Relaxed surfaces of C9Zr12Bi6Au4 (P-31m)

Miller indices refer to the conventional cell with roughly a = 5.9 Å, c = 18.8 Å. A slab's termination, or an adsorbate's site, needn't be the most stable one. Unless it was free, the lattice is the bulk crystal's, which may come from another functional.

A (0001) slab (4 Au, 6 Bi, 9 C and 12 Zr atoms), relaxed in r2SCAN with the first 15 atoms held:
31
Lattice="5.8047 0 0 -2.9024 5.027 0 0 0 31.379" pbc="T T F"
Zr 0 0 13.42
Zr 2.902 1.676 13.42
Zr 0 3.351 13.42
C 1.935 0 14.584
C -0.967 1.675 14.584
C 1.935 3.352 14.584
Zr 3.87 0 16.049
Zr 0.967 1.676 16.049
Zr -1.935 3.351 16.049
C 0 0 17.36
C 2.902 1.676 17.36
C 0 3.351 17.36
Zr 1.935 0 18.672
Zr -0.967 1.676 18.672
Zr 1.935 3.351 18.672
Au 0 0 7.571
Au 2.896 0 7.59
Au -1.448 2.508 7.59
Au 1.454 2.519 7.59
Bi 3.867 0 10.847
Bi 0.969 1.678 10.847
Bi -1.934 3.349 10.847
C 3.87 0 20.135
C 0.967 1.676 20.135
C -1.935 3.351 20.135
Zr 0 0 21.301
Zr 2.902 1.676 21.301
Zr 0 3.351 21.301
Bi 1.935 0 23.838
Bi -0.967 1.676 23.838
Bi 1.935 3.351 23.838
